Relaxed crystal structures

CdFeO2 (C2/m), relaxed in r2SCAN+U:
{"group": "C2/m", "cell": {"a": 5.469, "b": 3.279, "c": 5.47, "beta": 107.6}, "sites": [["Cd", "2a", 0, 0, 0], ["Fe", "2d", 0, 0.5, 0.5], ["O", "4i", 0.2591, 0, 0.7274]]}

FePdO2 (R-3m), relaxed in r2SCAN+U:
{"group": "R-3m", "cell": {"a": 2.984, "c": 18.268}, "sites": [["Pd", "3a", 0, 0, 0], ["Fe", "3b", 0, 0, 0.5], ["O", "6c", 0, 0, 0.1098]]}
